Relaxed crystal structures

Rb2TlGaS4 (I-42m), relaxed in r2SCAN:
{"group": "I-42m", "cell": {"a": 8.03, "c": 6.701}, "sites": [["Ga", "2a", 0, 0, 0], ["Tl", "2b", 0, 0, 0.5], ["Rb", "4c", 0, 0.5, 0], ["S", "8i", 0.1562, 0.1562, 0.2225]]}

Rb2TlGaO4 (I-4), relaxed in r2SCAN:
{"group": "I-4", "cell": {"a": 6.111, "c": 7.771}, "sites": [["Ga", "2a", 0, 0, 0], ["Tl", "2c", 0, 0.5, 0.25], ["Rb", "2b", 0, 0, 0.5], ["Rb", "2d", 0, 0.5, 0.75], ["O", "8g", 0.1399, 0.2228, 0.1193]]}

Rb3MnGa2O6(OH)4 (P2), relaxed in r2SCAN:
{"group": "P2", "cell": {"a": 5.765, "b": 5.368, "c": 10.177, "beta": 101.72}, "sites": [["Ga", "2e", 0.2834, 0, 0.0952], ["Rb", "2e", 0.7946, 0.4959, 0.1569], ["Rb", "1d", 0.5, 0.2854, 0.5], ["Mn", "1b", 0, -0.0851, 0.5], ["O", "1a", 0, 0.1144, 0], ["O", "1c", 0.5, 0.8908, 0], ["O", "2e", 0.4047, 0.2415, 0.2191], ["O", "2e", 0.2485, 0.7194, 0.199], ["O", "2e", -0.0573, 0.0875, 0.3705], ["O", "2e", 0.7749, 0.7444, 0.5074], ["H", "2e", 0.3286, 0.4048, 0.2025], ["H", "2e", 0.2618, 0.77, 0.2912]]}

K3MnGa2O6(OH)4 (P1), relaxed in r2SCAN:
{"group": "P1", "cell": {"a": 5.617, "b": 5.248, "c": 9.817, "alpha": 93.28, "beta": 104.25, "gamma": 89.51}, "sites": [["Ga", "1a", 0.285, 0, 0.1], ["Ga", "1a", 0.6963, -0.0041, 0.9009], ["K", "1a", 0.7974, 0.5088, 0.1621], ["K", "1a", 0.1774, 0.4708, 0.8588], ["K", "1a", 0.5298, 0.3699, 0.5121], ["Mn", "1a", 0.0221, 0.9764, 0.4925], ["O", "1a", -0.01, 0.1283, 0.0057], ["O", "1a", 0.4863, 0.8627, -0.0063], ["O", "1a", 0.4382, 0.2535, 0.2288], ["O", "1a", 0.5506, 0.2524, 0.7872], ["O", "1a", 0.2395, 0.7266, 0.2054], ["O", "1a", 0.7521, 0.725, 0.7792], ["O", "1a", 1.0067, 0.2114, 0.3953], ["O", "1a", -0.0132, 0.0818, 0.6423], ["O", "1a", 0.8095, 0.7737, 0.4253], ["O", "1a", 0.2856, 0.8453, 0.5102], ["H", "1a", 0.3481, 0.4146, 0.2132], ["H", "1a", 0.6465, 0.4091, 0.7984], ["H", "1a", 0.288, 0.7874, 0.303], ["H", "1a", 0.8031, 0.8127, 0.7071]]}

K9MnGa4O10(OH)4F4 (C222), relaxed in r2SCAN:
{"group": "C222", "cell": {"a": 37.527, "b": 5.638, "c": 5.373}, "sites": [["Mn", "2a", 0, 0, 0], ["K", "2c", 0.5, 0, 0.5], ["K", "4f", 0.0813, 0, 0.5], ["K", "4e", 0.5881, 0, 0], ["K", "4e", 0.1601, 0, 0], ["K", "4f", 0.2249, 0, 0.5], ["Ga", "4f", 0.6722, 0, 0.5], ["Ga", "4e", 0.7242, 0, 0], ["F", "4e", 0.0916, 0, 0], ["F", "4f", 0.5741, 0, 0.5], ["O", "4k", 0.25, 0.25, 0.1305], ["O", "8l", 0.1986, 0.6367, 0.2553], ["O", "8l", 0.1397, 0.7173, 0.632], ["O", "8l", 0.0244, 0.1647, 0.1719], ["H", "8l", 0.117, 0.6483, 0.585]]}

KNa2MnGa2O6(OH)4 (P1), relaxed in r2SCAN:
{"group": "P1", "cell": {"a": 5.349, "b": 5.014, "c": 9.569, "alpha": 93.97, "beta": 104.17, "gamma": 90.29}, "sites": [["Ga", "1a", 0.285, 0, 0.098], ["Ga", "1a", 0.6916, 0.9846, 0.9017], ["Na", "1a", 0.8045, 0.4969, 0.1538], ["Na", "1a", 0.1752, 0.4555, 0.8715], ["K", "1a", 0.5324, 0.4211, 0.513], ["Mn", "1a", 0.0086, 1.0271, 0.4826], ["O", "1a", 0.9891, 0.1625, 0.0041], ["O", "1a", 0.483, 0.8129, 0.9939], ["O", "1a", 0.471, 0.2777, 0.2146], ["O", "1a", 0.5088, 0.2508, 0.7979], ["O", "1a", 0.1913, 0.7321, 0.2027], ["O", "1a", 0.8011, 0.7127, 0.7852], ["O", "1a", 0.0109, 0.2837, 0.3938], ["O", "1a", 0.955, 0.121, 0.6357], ["O", "1a", 0.7878, 0.8206, 0.3975], ["O", "1a", 0.2842, 0.8903, 0.5069], ["H", "1a", 0.36, 0.4346, 0.2044], ["H", "1a", 0.626, 0.402, 0.8037], ["H", "1a", 0.2449, 0.792, 0.3039], ["H", "1a", 0.8721, 0.8175, 0.7221]]}

K3MnGa2O6(OH)4 (P1), relaxed in r2SCAN:
{"group": "P1", "cell": {"a": 5.513, "b": 5.423, "c": 10.257, "alpha": 98.7, "beta": 106.37, "gamma": 89.01}, "sites": [["Ga", "1a", 0.299, 0, 0.098], ["Ga", "1a", 0.689, -0.0718, 0.9016], ["K", "1a", 0.8596, 0.5148, 0.1538], ["K", "1a", 0.175, 0.4179, 0.862], ["K", "1a", 0.4743, -0.0536, 0.5149], ["Mn", "1a", 0.0258, 0.4412, 0.5092], ["O", "1a", -0.0118, 0.0855, -0.0018], ["O", "1a", 0.4939, 0.8241, 0.0012], ["O", "1a", 0.4413, 0.3165, 0.1797], ["O", "1a", 0.5297, 0.1475, 0.7832], ["O", "1a", 0.2849, 0.8166, 0.2345], ["O", "1a", 0.7342, 0.6341, 0.7893], ["O", "1a", 0.1793, 0.3428, 0.4017], ["O", "1a", 0.781, 0.5803, 0.433], ["O", "1a", 0.9451, 0.2118, 0.5695], ["O", "1a", 0.2049, 0.6317, 0.631], ["H", "1a", 0.4824, 0.3273, 0.2781], ["H", "1a", 0.6363, 0.2965, 0.8005], ["H", "1a", 0.358, 0.6552, 0.2148], ["H", "1a", 0.5726, 0.5996, 0.7212]]}

K3MnGa2O6(OH)4 (P1), relaxed in r2SCAN:
{"group": "P1", "cell": {"a": 5.506, "b": 5.299, "c": 10.348, "alpha": 95.72, "beta": 107.45, "gamma": 91.46}, "sites": [["Ga", "1a", 0.299, 0, 0.098], ["Ga", "1a", 0.6818, -0.0207, 0.9007], ["K", "1a", 0.835, 0.5573, 0.1502], ["K", "1a", 0.1306, 0.4517, 0.8527], ["K", "1a", 0.5564, -0.2799, 0.4902], ["Mn", "1a", 0.0488, 0.2105, 0.4769], ["O", "1a", -0.0102, 0.1161, 0.0126], ["O", "1a", 0.4723, 0.8487, -0.0118], ["O", "1a", 0.4677, 0.2953, 0.2042], ["O", "1a", 0.5478, 0.2534, 0.8071], ["O", "1a", 0.297, 0.7729, 0.2225], ["O", "1a", 0.7059, 0.7269, 0.7682], ["O", "1a", 0.3504, 0.1852, 0.5107], ["O", "1a", 0.8978, 1.0149, 0.3497], ["O", "1a", 0.9618, 0.1521, 0.6048], ["O", "1a", -0.0174, 0.4937, 0.4426], ["H", "1a", 0.59, 0.2343, 0.2808], ["H", "1a", 0.4931, 0.1969, 0.7105], ["H", "1a", 0.3616, 0.6072, 0.2046], ["H", "1a", 0.6356, 0.5661, 0.785]]}

K3MnGa2O6(OH)4 (Cm), relaxed in r2SCAN:
{"group": "Cm", "cell": {"a": 5.465, "b": 19.827, "c": 5.507, "beta": 95.96}, "sites": [["K", "2a", 0, 0, 0], ["K", "4b", 0.1666, 0.316, 0.4574], ["Mn", "2a", 0.4907, 0, 0.516], ["Ga", "4b", 0.1345, 0.2054, 0.9287], ["O", "2a", 0.4865, 0, 0.8045], ["O", "2a", 0.7677, 0, 0.4512], ["O", "4b", 0.0298, 0.1227, 0.7896], ["O", "4b", 0.1191, 0.1919, 0.2622], ["O", "4b", 0.3504, 0.0656, 0.4028], ["O", "4b", 0.4373, 0.2233, 0.8372], ["H", "4b", 0.1438, 0.1103, 0.6748], ["H", "4b", 0.1695, 0.1463, 0.3013]]}
